Relaxed surfaces of TiGeSb (P4/nmm)

Miller indices refer to the conventional cell with roughly a = 3.7 Å, c = 8.2 Å. A slab's termination, or an adsorbate's site, needn't be the most stable one. Unless it was free, the lattice is the bulk crystal's, which may come from another functional.

A (001) slab with F added as an adsorbate (FGe16Sb16Ti16), relaxed in r2SCAN with the first 24 atoms held:
49
Lattice="7.4008 0 0 0 7.4008 0 0 0 29.278" pbc="T T F"
Sb 2.775 2.775 6.212
Sb 6.476 2.775 6.212
Sb 2.775 6.476 6.212
Sb 6.476 6.476 6.212
Ti 0.925 0.925 7.202
Ti 4.625 0.925 7.202
Ti 0.925 4.625 7.202
Ti 4.625 4.625 7.202
Ge 2.775 0.925 9.283
Ge 6.476 0.925 9.283
Ge 0.925 2.775 9.283
Ge 4.625 2.775 9.283
Ge 2.775 4.625 9.283
Ge 6.476 4.625 9.283
Ge 0.925 6.476 9.283
Ge 4.625 6.476 9.283
Ti 2.775 2.775 11.289
Ti 6.476 2.775 11.289
Ti 2.775 6.476 11.289
Ti 6.476 6.476 11.289
Sb 0.925 0.925 12.428
Sb 4.625 0.925 12.428
Sb 0.925 4.625 12.428
Sb 4.625 4.625 12.428
Sb 2.776 2.776 14.348
Sb 6.475 2.776 14.348
Sb 2.776 6.475 14.348
Sb 6.475 6.475 14.348
Ti 0.925 0.925 15.486
Ti 4.625 0.925 15.505
Ti 0.925 4.625 15.505
Ti 4.625 4.625 15.485
Ge 2.765 0.925 17.507
Ge 6.486 0.925 17.507
Ge 0.925 2.765 17.507
Ge 4.625 2.785 17.508
Ge 2.785 4.625 17.508
Ge 6.466 4.625 17.508
Ge 0.925 6.486 17.507
Ge 4.625 6.466 17.508
Ti 2.804 2.804 19.581
Ti 6.447 2.804 19.581
Ti 2.804 6.447 19.581
Ti 6.447 6.447 19.581
Sb 0.925 0.925 20.554
Sb 4.625 0.925 20.557
Sb 0.925 4.625 20.557
Sb 4.625 4.625 20.777
F 0.925 0.925 22.499

A (001) slab with F added as an adsorbate (FGe16Sb16Ti16), relaxed in r2SCAN with the first 24 atoms held:
49
Lattice="7.4008 0 0 0 7.4008 0 0 0 29.278" pbc="T T F"
Sb 2.775 2.775 6.212
Sb 6.476 2.775 6.212
Sb 2.775 6.476 6.212
Sb 6.476 6.476 6.212
Ti 0.925 0.925 7.202
Ti 4.625 0.925 7.202
Ti 0.925 4.625 7.202
Ti 4.625 4.625 7.202
Ge 2.775 0.925 9.283
Ge 6.476 0.925 9.283
Ge 0.925 2.775 9.283
Ge 4.625 2.775 9.283
Ge 2.775 4.625 9.283
Ge 6.476 4.625 9.283
Ge 0.925 6.476 9.283
Ge 4.625 6.476 9.283
Ti 2.775 2.775 11.289
Ti 6.476 2.775 11.289
Ti 2.775 6.476 11.289
Ti 6.476 6.476 11.289
Sb 0.925 0.925 12.428
Sb 4.625 0.925 12.428
Sb 0.925 4.625 12.428
Sb 4.625 4.625 12.428
Sb 2.775 2.775 14.346
Sb 6.475 2.775 14.348
Sb 6.475 6.476 14.346
Sb 2.775 6.476 14.37
Ti 0.912 0.938 15.491
Ti 4.637 0.937 15.491
Ti 0.912 4.613 15.491
Ti 4.637 4.613 15.491
Ge 2.774 0.934 17.466
Ge 6.474 0.93 17.524
Ge 0.919 2.775 17.524
Ge 4.629 2.775 17.525
Ge 2.774 4.617 17.466
Ge 6.474 4.62 17.524
Ge 0.915 6.476 17.465
Ge 4.633 6.476 17.466
Ti 2.774 6.476 19.448
Ti 2.775 2.775 19.6
Ti 6.473 6.476 19.598
Ti 6.473 2.775 19.821
Sb 0.993 0.855 20.538
Sb 4.553 0.854 20.544
Sb 0.993 4.695 20.538
Sb 4.553 4.697 20.544
F 6.473 2.775 21.705
